Relaxed structures from a DFT study of these cases:
- tricarbonyl(trimethylenemethane)ruthenium adsorbed on a full inhibitor layer of aniline (bound by aniline → C6H6N* + H*; 1.4 per nm²) on dried amorphous SiO2, with strained, exposed Si and 1.4 free OH per nm²
- the reaction O-H* + Ru(tmm)(CO)3 → O-Ru(CO)3(tmm·H)* (Ru(tmm)(CO)3 = tricarbonyl(trimethylenemethane)ruthenium) at a full inhibitor layer of aniline (bound by aniline → C6H6N* + H*; 1.4 per nm²) on dried amorphous SiO2, with strained, exposed Si and 1.4 free OH per nm²
- the reaction Ru(tmm)(CO)3 → Ru(tmm)(CO)2* + CO (Ru(tmm)(CO)3 = tricarbonyl(trimethylenemethane)ruthenium) at a full inhibitor layer of aniline (bound by aniline → C6H6N* + H*; 1.4 per nm²) on dried amorphous SiO2, with strained, exposed Si and 1.4 free OH per nm²
- the reaction [C6H6N]* + Ru(tmm)(CO)3 → [C6H6N]Ru(tmm)(CO)2* + CO (Ru(tmm)(CO)3 = tricarbonyl(trimethylenemethane)ruthenium) at a full inhibitor layer of aniline (bound by aniline → C6H6N* + H*; 1.4 per nm²) on dried amorphous SiO2, with strained, exposed Si and 1.4 free OH per nm²
- tricarbonyl(trimethylenemethane)ruthenium adsorbed on a full inhibitor layer of aniline (bound by aniline → C6H6N* + H*; 1.4 per nm²), less one molecule per cell, on dried amorphous SiO2, with strained, exposed Si and 1.4 free OH per nm²
- the reaction O-H* + Ru(tmm)(CO)3 → O-Ru(CO)3(tmm·H)* (Ru(tmm)(CO)3 = tricarbonyl(trimethylenemethane)ruthenium) at a full inhibitor layer of aniline (bound by aniline → C6H6N* + H*; 1.4 per nm²), less one molecule per cell, on dried amorphous SiO2, with strained, exposed Si and 1.4 free OH per nm²
- the reaction Ru(tmm)(CO)3 → Ru(tmm)(CO)2* + CO (Ru(tmm)(CO)3 = tricarbonyl(trimethylenemethane)ruthenium) at a full inhibitor layer of aniline (bound by aniline → C6H6N* + H*; 1.4 per nm²), less one molecule per cell, on dried amorphous SiO2, with strained, exposed Si and 1.4 free OH per nm²
- the reaction [C6H6N]* + Ru(tmm)(CO)3 → [C6H6N]Ru(tmm)(CO)2* + CO (Ru(tmm)(CO)3 = tricarbonyl(trimethylenemethane)ruthenium) at a full inhibitor layer of aniline (bound by aniline → C6H6N* + H*; 1.4 per nm²), less one molecule per cell, on dried amorphous SiO2, with strained, exposed Si and 1.4 free OH per nm²

They can include metastable forms and reference structures, such as a clean host or a free molecule. Learned potentials proposed many of the starting structures, and made any amorphous part.

A slab (C13H21NO61RuSi29), relaxed in r2SCAN+rVV10 with the first 34 atoms held:
126
Lattice="12.0481 0 0 -0.1842 12.0409 0 0 0 27.5" pbc="T T F"
H 6.495 8.504 6
H 1.397 2.37 6.221
H 5.891 4.253 6.189
H 11.44 11.547 6.235
O 0.269 11.591 6.618
O 0.771 2.226 6.933
O 8.161 3.645 7.092
H 10.633 4.226 7.212
Si 6.606 3.958 7.436
Si 6.571 8.685 7.449
Si 0.771 0.764 7.654
O 7.192 10.182 7.743
H 2.94 4.14 7.884
Si 9.444 3.98 8.027
O 5.941 2.668 8.148
O 7.549 7.546 8.092
O 5.076 8.57 8.086
O 2.237 0.405 8.21
O 6.488 5.182 8.481
O 9.145 0.083 8.704
O 11.695 0.874 8.784
O 9.067 5.368 8.81
O 3.884 10.753 8.875
O 9.703 2.679 8.951
Si 7.654 6.183 8.968
Si 7.948 10.878 9
Si 3.326 0.06 9.347
Si 10.2 1.178 9.301
Si 4.285 9.267 9.312
O 8.806 9.659 9.647
O 2.968 8.441 9.835
O 6.863 11.426 10.101
O 5.329 9.28 10.562
O 2.308 11.819 10.685
Si 2.957 4.265 9.356
O 2.985 5.865 9.475
O 4.482 1.148 9.648
Si 5.349 2.507 9.659
O 4.339 3.71 10.002
O 1.742 3.576 10.215
O 7.373 6.359 10.563
Si 2.857 7.015 10.575
O 6.536 2.585 10.782
O 10.334 1.032 10.885
Si 9.249 9.519 11.211
O 1.422 6.766 11.297
O 4.17 7.015 11.549
O 9.099 7.969 11.56
O 10.687 10.091 11.641
O 9.07 3.161 11.69
Si 7.086 11.509 11.683
Si 1.331 3.251 11.769
O 11.767 3.052 11.874
Si 7.784 7.108 11.935
Si 5.029 8.362 11.901
Si 10.389 2.219 11.99
Si 7.617 2.493 11.982
O 8.146 10.362 12.044
Si 2.065 0.238 12.195
O 7.947 0.884 12.153
O 2.088 1.884 12.256
O 6.492 7.968 12.449
O 5.777 11.467 12.618
O 0.363 11.831 12.556
O 1.731 4.565 12.673
Si 1.225 6.13 12.786
O 4.121 9.203 12.917
Si 11.387 10.651 13.007
O 8.206 6.253 13.247
O 2.889 11.556 13.257
O 10.199 1.474 13.392
O 7.137 2.988 13.441
O 11.797 6.11 13.466
O 0.236 9.436 13.588
O 2.004 7.26 13.675
H 3.99 4.304 13.936
H 6.233 5.276 13.893
Si 3.574 10.267 13.999
O 10.223 11.192 14.056
Si 9.243 0.332 14.155
Si 6.068 11.653 14.24
H 8.344 9.339 14.326
Si 1.257 8.502 14.448
O 8.968 8.604 14.373
O 7.689 11.33 14.373
Si 8.566 7.055 14.639
C 4.281 4.988 14.726
C 5.555 5.545 14.689
O 6.044 1.105 14.812
Si 7.211 2.253 14.92
O 2.469 9.49 14.923
O 4.887 10.73 14.875
H 0.726 2.063 14.974
Si 11.511 6.373 15.075
O 8.62 1.466 15.193
H 2.479 2.529 15.293
O 9.917 6.438 15.284
C 1.644 1.877 15.521
O 0.289 7.729 15.512
C 3.393 5.296 15.747
C 5.974 6.421 15.698
N 7.266 6.948 15.743
H 2.401 4.866 15.778
H 11.693 11.995 15.877
C 1.912 0.551 15.984
H 6.381 4.032 15.953
O 0.036 5.156 15.975
O 6.982 3.289 16.112
H 11.44 4.531 16.322
C 0.578 11.855 16.407
H 3.925 1.041 16.627
H 7.43 7.458 16.602
C 3.795 6.192 16.734
C 5.066 6.744 16.716
C 3.06 0.422 16.827
H 0.718 10.89 16.879
H 3.068 11.507 17.299
H 3.115 6.45 17.537
H 5.37 7.429 17.501
Ru 1.325 1.542 17.714
O 10.693 2.988 17.672
C 11.686 2.417 17.753
C 2.333 3.012 18.417
O 2.952 3.87 18.849
C 1.206 0.592 19.373
O 0.941 12.027 20.34

A slab (C13H21NO61RuSi29), relaxed in r2SCAN+rVV10 with the first 34 atoms held:
126
Lattice="12.0481 0 0 -0.1842 12.0409 0 0 0 27.5" pbc="T T F"
H 6.495 8.504 6
H 1.397 2.37 6.221
H 5.891 4.253 6.189
H 11.44 11.547 6.235
O 0.269 11.591 6.618
O 0.771 2.226 6.933
O 8.161 3.645 7.092
H 10.633 4.226 7.212
Si 6.606 3.958 7.436
Si 6.571 8.685 7.449
Si 0.771 0.764 7.654
O 7.192 10.182 7.743
H 2.94 4.14 7.884
Si 9.444 3.98 8.027
O 5.941 2.668 8.148
O 7.549 7.546 8.092
O 5.076 8.57 8.086
O 2.237 0.405 8.21
O 6.488 5.182 8.481
O 9.145 0.083 8.704
O 11.695 0.874 8.784
O 9.067 5.368 8.81
O 3.884 10.753 8.875
O 9.703 2.679 8.951
Si 7.654 6.183 8.968
Si 7.948 10.878 9
Si 3.326 0.06 9.347
Si 10.2 1.178 9.301
Si 4.285 9.267 9.312
O 8.806 9.659 9.647
O 2.968 8.441 9.835
O 6.863 11.426 10.101
O 5.329 9.28 10.562
O 2.308 11.819 10.685
Si 2.948 4.265 9.356
O 2.979 5.864 9.477
O 4.484 1.148 9.65
Si 5.347 2.512 9.66
O 4.33 3.71 10
O 1.732 3.578 10.217
O 7.374 6.36 10.563
Si 2.86 7.015 10.576
O 6.527 2.613 10.787
O 10.334 1.029 10.883
Si 9.249 9.523 11.212
O 1.428 6.772 11.303
O 4.173 7.016 11.549
O 9.099 7.972 11.561
O 9.07 3.162 11.689
O 10.685 10.094 11.654
Si 7.085 11.513 11.682
Si 1.328 3.247 11.772
O 11.764 3.043 11.889
Si 7.786 7.108 11.935
Si 5.032 8.364 11.902
Si 10.382 2.213 11.988
Si 7.613 2.501 11.983
O 8.151 10.371 12.045
O 7.929 0.894 12.13
Si 2.066 0.237 12.196
O 2.091 1.883 12.255
O 6.495 7.97 12.451
O 5.783 11.458 12.628
O 0.364 11.831 12.557
O 1.73 4.563 12.677
Si 1.228 6.129 12.788
O 4.125 9.203 12.921
Si 11.396 10.647 13.016
O 8.211 6.251 13.246
O 2.888 11.557 13.262
O 10.182 1.454 13.382
O 7.156 2.987 13.454
O 11.792 6.116 13.451
O 0.253 9.432 13.583
O 2.009 7.246 13.691
H 6.225 5.295 13.912
H 3.988 4.306 14.012
Si 3.578 10.268 14.001
O 10.251 11.188 14.091
Si 9.259 0.317 14.184
Si 6.077 11.652 14.247
H 8.381 9.327 14.328
O 9.007 8.593 14.372
O 7.701 11.326 14.375
Si 1.264 8.497 14.454
Si 8.588 7.048 14.636
C 5.568 5.553 14.728
O 6.065 1.103 14.821
C 4.299 4.987 14.797
H 0.054 1.895 14.889
Si 7.234 2.248 14.932
O 2.477 9.487 14.927
O 4.885 10.739 14.882
H 1.531 2.976 15.084
Si 11.524 6.369 15.066
O 8.642 1.457 15.214
O 9.931 6.408 15.277
C 0.995 2.086 15.393
O 0.281 7.733 15.512
C 6.007 6.426 15.733
N 7.291 6.97 15.744
C 3.439 5.284 15.846
C 1.758 0.97 15.864
H 2.446 4.86 15.894
H -0.151 11.689 15.934
H 6.411 4.029 15.97
H 11.734 4.326 16.017
O 0.112 5.187 15.966
O 7.013 3.287 16.124
H 3.486 2.195 16.339
C 0.802 11.926 16.39
C 2.927 1.307 16.611
H 7.462 7.499 16.59
C 3.862 6.173 16.83
C 5.126 6.735 16.779
H 1.319 11.104 16.868
H 3.492 0.514 17.087
Ru 0.963 1.754 17.621
H 5.449 7.417 17.559
H 3.2 6.421 17.651
C 11.121 1.861 17.913
O 9.991 1.899 18.082
C 1.387 3.505 18.278
O 1.663 4.524 18.717
C 1.365 0.881 19.271
O 1.627 0.32 20.231

A slab (C13H21NO61RuSi29), relaxed in r2SCAN+rVV10 with the first 34 atoms held:
126
Lattice="12.0481 0 0 -0.1842 12.0409 0 0 0 27.5" pbc="T T F"
H 6.495 8.504 6
H 1.397 2.37 6.221
H 5.891 4.253 6.189
H 11.44 11.547 6.235
O 0.269 11.591 6.618
O 0.771 2.226 6.933
O 8.161 3.645 7.092
H 10.633 4.226 7.212
Si 6.606 3.958 7.436
Si 6.571 8.685 7.449
Si 0.771 0.764 7.654
O 7.192 10.182 7.743
H 2.94 4.14 7.884
Si 9.444 3.98 8.027
O 5.941 2.668 8.148
O 7.549 7.546 8.092
O 5.076 8.57 8.086
O 2.237 0.405 8.21
O 6.488 5.182 8.481
O 9.145 0.083 8.704
O 11.695 0.874 8.784
O 9.067 5.368 8.81
O 3.884 10.753 8.875
O 9.703 2.679 8.951
Si 7.654 6.183 8.968
Si 7.948 10.878 9
Si 3.326 0.06 9.347
Si 10.2 1.178 9.301
Si 4.285 9.267 9.312
O 8.806 9.659 9.647
O 2.968 8.441 9.835
O 6.863 11.426 10.101
O 5.329 9.28 10.562
O 2.308 11.819 10.685
Si 2.956 4.263 9.354
O 2.995 5.862 9.469
O 4.483 1.146 9.648
Si 5.348 2.508 9.657
O 4.336 3.708 10.003
O 1.74 3.567 10.206
O 7.369 6.353 10.565
Si 2.858 7.012 10.568
O 6.534 2.591 10.778
O 10.333 1.034 10.886
Si 9.241 9.516 11.214
O 1.416 6.763 11.27
O 4.166 7.016 11.549
O 9.09 7.964 11.552
O 9.066 3.166 11.683
O 10.676 10.088 11.658
Si 7.081 11.512 11.683
Si 1.33 3.252 11.763
O 11.764 3.057 11.872
Si 7.78 7.101 11.939
Si 5.026 8.362 11.901
Si 10.385 2.225 11.986
Si 7.614 2.499 11.976
O 8.139 10.362 12.046
O 7.938 0.89 12.149
Si 2.055 0.233 12.193
O 2.075 1.879 12.261
O 6.487 7.962 12.452
O 5.77 11.471 12.617
O 0.356 11.821 12.559
O 1.749 4.57 12.651
Si 1.219 6.132 12.76
O 4.12 9.21 12.914
Si 11.378 10.643 13.023
O 8.207 6.25 13.254
O 2.87 11.561 13.273
O 10.184 1.482 13.388
O 7.133 2.999 13.435
O 11.792 6.106 13.423
O 2 7.265 13.646
O 0.221 9.433 13.617
H 6.168 5.356 13.987
Si 3.562 10.262 13.999
H 3.849 4.573 14.108
O 10.229 11.206 14.081
Si 9.241 0.336 14.159
Si 6.058 11.661 14.238
O 9.017 8.6 14.331
H 8.379 9.324 14.32
O 7.682 11.342 14.37
Si 1.246 8.48 14.456
Si 8.629 7.051 14.63
H 0.207 2.65 14.725
O 6.039 1.115 14.808
C 5.541 5.667 14.811
Si 7.204 2.262 14.91
C 4.226 5.222 14.89
O 2.458 9.485 14.922
O 4.87 10.744 14.875
H 1.852 3.18 15.148
Si 11.564 6.275 15.063
H 1.438 1.463 15.184
O 8.614 1.474 15.198
O 9.965 6.426 15.278
C 1.059 2.474 15.379
O 0.303 7.68 15.515
O 0.074 5.015 15.834
C 6.059 6.515 15.802
N 7.373 6.967 15.787
H 6.415 4.072 15.943
C 3.397 5.611 15.935
H 2.362 5.294 15.969
O 6.986 3.305 16.101
H 10.661 2.048 16.391
H 7.611 7.437 16.651
C 0.669 2.502 16.82
C 3.909 6.455 16.916
C 5.22 6.897 16.857
C 11.38 2.228 17.181
H 2.536 3.358 17.436
H 5.605 7.559 17.625
H 3.281 6.784 17.734
C 1.575 2.995 17.782
Ru 11.795 4.382 17.792
C 9.954 4.944 17.792
O 8.855 5.204 17.938
H 11.15 1.763 18.133
C 0.524 6.024 18.413
H 1.565 2.609 18.794
O 0.963 6.985 18.84
C 11.572 3.806 19.55
O 11.432 3.465 20.635

A slab (C13H21NO61RuSi29), relaxed in r2SCAN+rVV10 with the first 34 atoms held:
126
Lattice="12.0481 0 0 -0.1842 12.0409 0 0 0 27.5" pbc="T T F"
H 6.495 8.504 6
H 1.397 2.37 6.221
H 5.891 4.253 6.189
H 11.44 11.547 6.235
O 0.269 11.591 6.618
O 0.771 2.226 6.933
O 8.161 3.645 7.092
H 10.633 4.226 7.212
Si 6.606 3.958 7.436
Si 6.571 8.685 7.449
Si 0.771 0.764 7.654
O 7.192 10.182 7.743
H 2.94 4.14 7.884
Si 9.444 3.98 8.027
O 5.941 2.668 8.148
O 7.549 7.546 8.092
O 5.076 8.57 8.086
O 2.237 0.405 8.21
O 6.488 5.182 8.481
O 9.145 0.083 8.704
O 11.695 0.874 8.784
O 9.067 5.368 8.81
O 3.884 10.753 8.875
O 9.703 2.679 8.951
Si 7.654 6.183 8.968
Si 7.948 10.878 9
Si 3.326 0.06 9.347
Si 10.2 1.178 9.301
Si 4.285 9.267 9.312
O 8.806 9.659 9.647
O 2.968 8.441 9.835
O 6.863 11.426 10.101
O 5.329 9.28 10.562
O 2.308 11.819 10.685
Si 2.956 4.262 9.355
O 2.991 5.861 9.471
O 4.483 1.146 9.649
Si 5.348 2.507 9.657
O 4.337 3.708 10.002
O 1.741 3.565 10.208
O 7.369 6.353 10.564
Si 2.858 7.012 10.569
O 6.534 2.588 10.779
O 10.332 1.033 10.886
Si 9.244 9.516 11.213
O 1.418 6.765 11.276
O 4.168 7.015 11.548
O 9.092 7.964 11.55
O 9.067 3.164 11.686
O 10.679 10.087 11.655
Si 7.083 11.51 11.683
Si 1.331 3.25 11.765
O 11.765 3.054 11.874
Si 7.781 7.102 11.937
Si 5.027 8.361 11.901
Si 10.385 2.222 11.988
Si 7.615 2.498 11.979
O 8.143 10.363 12.045
Si 2.057 0.233 12.194
O 7.938 0.887 12.153
O 2.077 1.879 12.264
O 6.489 7.963 12.451
O 5.773 11.465 12.619
O 0.358 11.82 12.56
O 1.749 4.568 12.654
Si 1.221 6.131 12.765
O 4.12 9.206 12.916
Si 11.381 10.641 13.021
O 8.21 6.252 13.251
O 2.873 11.559 13.272
O 10.185 1.477 13.389
O 7.133 2.998 13.437
O 11.794 6.106 13.428
O 0.224 9.431 13.612
O 2.003 7.261 13.654
H 6.179 5.345 13.98
Si 3.564 10.26 14
H 3.869 4.536 14.1
O 10.231 11.202 14.078
Si 9.241 0.331 14.158
Si 6.061 11.655 14.24
O 9.018 8.605 14.328
H 8.381 9.33 14.312
O 7.684 11.334 14.375
Si 1.247 8.481 14.457
Si 8.627 7.058 14.626
H 0.158 2.681 14.738
O 6.041 1.11 14.808
C 5.548 5.653 14.802
Si 7.204 2.258 14.911
C 4.238 5.193 14.881
O 2.458 9.486 14.923
O 4.873 10.74 14.877
Si 11.561 6.281 15.066
H 1.339 1.443 15.188
O 8.614 1.469 15.195
H 1.824 3.143 15.159
O 9.961 6.433 15.278
C 1.003 2.468 15.389
O 0.301 7.685 15.516
O 0.066 5.023 15.843
C 6.055 6.511 15.789
N 7.363 6.979 15.775
H 6.41 4.062 15.946
C 3.404 5.574 15.924
H 2.372 5.246 15.959
O 6.988 3.299 16.105
H 10.6 2.091 16.405
H 7.592 7.46 16.635
C 0.617 2.505 16.831
C 5.209 6.888 16.841
C 3.905 6.428 16.902
C 11.323 2.259 17.194
H 2.503 3.322 17.444
H 5.586 7.557 17.608
H 3.273 6.753 17.719
C 1.535 2.98 17.792
Ru 11.78 4.404 17.802
C 9.952 5.007 17.81
O 8.862 5.298 17.968
H 11.084 1.8 18.146
C 0.542 6.032 18.42
H 1.518 2.595 18.804
O 0.996 6.987 18.845
C 11.55 3.835 19.563
O 11.409 3.497 20.648

A slab (C13H21NO61RuSi29), relaxed in r2SCAN+rVV10 with the first 34 atoms held:
126
Lattice="12.0481 0 0 -0.1842 12.0409 0 0 0 27.5" pbc="T T F"
H 6.495 8.504 6
H 1.397 2.37 6.221
H 5.891 4.253 6.189
H 11.44 11.547 6.235
O 0.269 11.591 6.618
O 0.771 2.226 6.933
O 8.161 3.645 7.092
H 10.633 4.226 7.212
Si 6.606 3.958 7.436
Si 6.571 8.685 7.449
Si 0.771 0.764 7.654
O 7.192 10.182 7.743
H 2.94 4.14 7.884
Si 9.444 3.98 8.027
O 5.941 2.668 8.148
O 7.549 7.546 8.092
O 5.076 8.57 8.086
O 2.237 0.405 8.21
O 6.488 5.182 8.481
O 9.145 0.083 8.704
O 11.695 0.874 8.784
O 9.067 5.368 8.81
O 3.884 10.753 8.875
O 9.703 2.679 8.951
Si 7.654 6.183 8.968
Si 7.948 10.878 9
Si 3.326 0.06 9.347
Si 10.2 1.178 9.301
Si 4.285 9.267 9.312
O 8.806 9.659 9.647
O 2.968 8.441 9.835
O 6.863 11.426 10.101
O 5.329 9.28 10.562
O 2.308 11.819 10.685
Si 2.924 4.258 9.358
O 2.966 5.858 9.478
Si 5.335 2.521 9.648
O 4.487 1.147 9.654
O 4.303 3.702 9.999
O 1.707 3.568 10.221
O 7.376 6.361 10.566
Si 2.866 7.015 10.572
O 6.545 2.685 10.726
O 10.314 1.026 10.891
Si 9.278 9.528 11.202
O 1.434 6.782 11.301
O 4.181 7.016 11.544
O 9.093 7.981 11.562
O 10.748 10.041 11.598
Si 7.124 11.531 11.678
Si 1.316 3.228 11.781
O 9.08 3.164 11.752
Si 7.589 2.542 11.947
O 11.756 3.005 11.931
Si 7.785 7.117 11.935
Si 5.033 8.369 11.901
Si 10.368 2.174 12.036
O 8.23 10.427 12.046
O 7.86 0.949 12.099
Si 2.081 0.228 12.202
O 2.092 1.873 12.266
O 6.498 7.982 12.453
O 5.843 11.373 12.643
O 0.388 11.799 12.551
O 1.721 4.555 12.671
Si 1.234 6.123 12.771
O 4.122 9.195 12.927
Si 11.427 10.597 12.977
O 8.196 6.265 13.261
O 2.911 11.559 13.275
O 10.188 1.409 13.432
O 7.023 3.077 13.369
O 11.787 6.134 13.413
O 0.298 9.384 13.544
O 2.032 7.207 13.701
H 6.074 5.557 13.961
Si 3.599 10.266 14.011
O 10.282 11.102 14.035
H 3.8 4.677 14.197
Si 6.114 11.637 14.245
O 9.087 8.588 14.331
H 8.494 9.349 14.318
Si 9.381 0.3 14.387
Si 1.295 8.475 14.446
O 7.744 11.387 14.451
Si 8.624 7.067 14.63
O 6.007 1.108 14.734
Si 7.068 2.339 14.826
C 5.502 5.79 14.848
O 2.492 9.48 14.934
O 4.916 10.729 14.891
C 4.212 5.291 14.989
Si 11.543 6.361 15.029
O 8.525 1.656 15.131
O 9.952 6.388 15.271
O 0.306 7.708 15.509
O 0.511 0.947 15.697
C 3.327 2.122 15.725
H 11.774 4.261 15.708
H 6.201 4.127 15.844
N 7.376 7.05 15.798
O 0.119 5.121 15.88
C 6.071 6.574 15.864
O 6.757 3.35 16.032
C 11.467 0.988 16.05
C 3.456 5.562 16.123
H 2.45 5.179 16.219
H 7.626 7.575 16.626
O 3.479 1.642 16.733
Ru 9.75 1.021 16.834
C 5.296 6.859 16.996
C 9.191 11.216 16.958
C 4.009 6.361 17.118
O 8.987 10.109 17.181
H 9.201 3.765 17.283
C 9.947 3.103 17.711
H 10.961 3.478 17.772
H 5.719 7.476 17.783
H 7.453 2.172 18.038
H 3.431 6.599 18.004
C 8.241 1.543 18.437
C 9.54 2.088 18.62
C 10.557 1.088 18.854
H 11.591 1.405 18.904
H 7.942 0.692 19.036
H 10.304 0.226 19.46

A slab (C12H21NO60RuSi29), relaxed in r2SCAN+rVV10 with the first 34 atoms held:
124
Lattice="12.0481 0 0 -0.1842 12.0409 0 0 0 27.5" pbc="T T F"
H 6.495 8.504 6
H 1.397 2.37 6.221
H 5.891 4.253 6.189
H 11.44 11.547 6.235
O 0.269 11.591 6.618
O 0.771 2.226 6.933
O 8.161 3.645 7.092
H 10.633 4.226 7.212
Si 6.606 3.958 7.436
Si 6.571 8.685 7.449
Si 0.771 0.764 7.654
O 7.192 10.182 7.743
H 2.94 4.14 7.884
Si 9.444 3.98 8.027
O 5.941 2.668 8.148
O 7.549 7.546 8.092
O 5.076 8.57 8.086
O 2.237 0.405 8.21
O 6.488 5.182 8.481
O 9.145 0.083 8.704
O 11.695 0.874 8.784
O 9.067 5.368 8.81
O 3.884 10.753 8.875
O 9.703 2.679 8.951
Si 7.654 6.183 8.968
Si 7.948 10.878 9
Si 3.326 0.06 9.347
Si 10.2 1.178 9.301
Si 4.285 9.267 9.312
O 8.806 9.659 9.647
O 2.968 8.441 9.835
O 6.863 11.426 10.101
O 5.329 9.28 10.562
O 2.308 11.819 10.685
Si 2.922 4.257 9.358
O 2.958 5.857 9.481
Si 5.335 2.523 9.649
O 4.486 1.148 9.655
O 4.302 3.704 9.998
O 1.707 3.564 10.223
O 7.378 6.363 10.565
Si 2.865 7.015 10.575
O 6.543 2.688 10.727
O 10.312 1.024 10.89
Si 9.282 9.532 11.202
O 1.436 6.784 11.311
O 4.184 7.015 11.542
O 9.097 7.985 11.564
O 10.751 10.045 11.599
Si 7.125 11.531 11.679
Si 1.315 3.225 11.782
O 9.078 3.163 11.754
Si 7.587 2.543 11.949
O 11.757 2.999 11.931
Si 7.789 7.119 11.933
Si 5.036 8.368 11.901
Si 10.366 2.171 12.035
O 8.236 10.433 12.047
O 7.855 0.95 12.098
Si 2.086 0.227 12.204
O 2.099 1.874 12.272
O 6.501 7.983 12.451
O 5.85 11.366 12.649
O 0.393 11.801 12.556
O 1.718 4.552 12.674
Si 1.235 6.121 12.781
O 4.122 9.19 12.927
Si 11.433 10.596 12.979
O 8.202 6.263 13.254
O 2.918 11.557 13.273
O 10.185 1.399 13.424
O 7.018 3.075 13.373
O 11.788 6.131 13.425
O 0.305 9.38 13.536
O 2.035 7.202 13.713
H 6.106 5.507 13.913
Si 3.604 10.264 14.012
O 10.296 11.1 14.045
H 3.857 4.563 14.107
O 9.055 8.593 14.34
H 8.459 9.351 14.32
Si 6.119 11.632 14.252
Si 9.387 0.295 14.392
Si 1.297 8.475 14.448
O 7.75 11.38 14.464
Si 8.61 7.065 14.629
O 6.006 1.103 14.736
Si 7.067 2.333 14.829
C 5.514 5.723 14.79
C 4.238 5.183 14.911
O 2.493 9.481 14.935
O 4.921 10.72 14.893
Si 11.536 6.37 15.038
O 8.526 1.652 15.126
O 9.945 6.403 15.274
O 0.301 7.718 15.512
O 0.533 1.419 15.612
H 11.794 4.268 15.712
C 6.048 6.514 15.819
N 7.344 7.019 15.779
H 6.19 4.097 15.867
O 0.109 5.138 15.902
C 11.507 1.276 15.992
O 6.774 3.339 16.043
C 3.46 5.422 16.036
H 2.465 5.008 16.119
H 7.571 7.535 16.62
Ru 9.809 1.092 16.805
C 5.248 6.769 16.941
C 9.441 11.258 16.909
C 3.974 6.233 17.042
O 9.35 10.137 17.136
H 9.01 3.751 17.313
C 9.814 3.157 17.736
H 5.641 7.392 17.739
H 10.79 3.621 17.804
H 3.378 6.448 17.921
H 7.414 1.998 18.029
C 8.255 1.431 18.411
C 9.499 2.087 18.617
C 10.604 1.18 18.83
H 11.604 1.592 18.893
H 8.032 0.542 18.988
H 10.433 0.284 19.414

A slab (C6H15NO58Si29), relaxed in r2SCAN+rVV10 with the first 34 atoms held:
109
Lattice="12.0481 0 0 -0.1842 12.0409 0 0 0 25" pbc="T T F"
H 6.495 8.504 6
H 1.397 2.37 6.221
H 5.891 4.253 6.189
H 11.44 11.547 6.235
O 0.269 11.591 6.618
O 0.771 2.226 6.933
O 8.161 3.645 7.092
H 10.633 4.226 7.212
Si 6.606 3.958 7.436
Si 6.571 8.685 7.449
Si 0.771 0.764 7.654
O 7.192 10.182 7.744
H 2.94 4.14 7.884
Si 9.444 3.98 8.027
O 5.941 2.668 8.148
O 7.549 7.546 8.092
O 5.076 8.57 8.086
O 2.237 0.405 8.21
O 6.488 5.182 8.481
O 9.145 0.083 8.704
O 11.695 0.874 8.784
O 9.067 5.368 8.81
O 3.884 10.753 8.875
O 9.703 2.679 8.951
Si 7.654 6.183 8.968
Si 7.948 10.878 9.001
Si 3.326 0.06 9.347
Si 10.2 1.178 9.301
Si 4.285 9.267 9.312
O 8.806 9.659 9.647
O 2.968 8.441 9.835
O 6.863 11.426 10.101
O 5.329 9.28 10.562
O 2.308 11.819 10.685
Si 2.945 4.263 9.357
O 2.967 5.862 9.482
O 4.483 1.149 9.652
Si 5.346 2.515 9.66
O 4.329 3.713 9.998
O 1.733 3.566 10.217
O 7.374 6.361 10.562
Si 2.856 7.016 10.579
O 6.524 2.624 10.791
O 10.335 1.026 10.883
Si 9.251 9.525 11.212
O 1.425 6.779 11.311
O 4.173 7.016 11.547
O 9.101 7.975 11.561
O 9.072 3.162 11.688
O 10.686 10.094 11.659
Si 7.087 11.514 11.681
Si 1.325 3.245 11.774
O 11.761 3.04 11.888
Si 7.787 7.11 11.933
Si 5.031 8.363 11.901
Si 10.381 2.208 11.99
Si 7.616 2.501 11.982
O 8.153 10.371 12.045
O 7.926 0.896 12.116
Si 2.069 0.235 12.198
O 2.084 1.881 12.269
O 6.496 7.97 12.45
O 5.788 11.456 12.63
O 0.371 11.821 12.565
O 1.725 4.564 12.671
Si 1.228 6.13 12.793
O 4.123 9.202 12.92
Si 11.399 10.641 13.023
O 8.216 6.254 13.242
O 2.893 11.561 13.268
O 10.177 1.447 13.382
O 7.173 2.977 13.461
O 11.795 6.117 13.465
O 0.251 9.42 13.586
O 2.014 7.246 13.696
H 4.065 4.2 13.919
H 6.276 5.242 13.879
Si 3.583 10.267 14.002
O 10.267 11.183 14.108
Si 9.279 0.31 14.202
Si 6.086 11.649 14.248
H 8.361 9.335 14.317
O 8.985 8.602 14.385
O 7.712 11.327 14.375
Si 1.268 8.495 14.459
Si 8.569 7.054 14.635
C 4.328 4.907 14.698
C 5.584 5.502 14.665
O 6.078 1.099 14.826
Si 7.249 2.239 14.937
O 2.473 9.496 14.928
O 4.894 10.733 14.881
Si 11.512 6.376 15.074
O 8.656 1.447 15.235
O 9.916 6.425 15.283
O 0.291 7.725 15.521
H 2.446 4.735 15.734
C 3.423 5.199 15.708
C 5.969 6.402 15.667
N 7.247 6.964 15.716
H 6.399 3.992 15.991
O 0.053 5.166 15.98
O 7.04 3.28 16.131
H 11.518 4.42 16.134
H 7.381 7.508 16.559
C 3.787 6.122 16.685
C 5.039 6.716 16.669
H 5.31 7.431 17.44
H 3.088 6.377 17.473
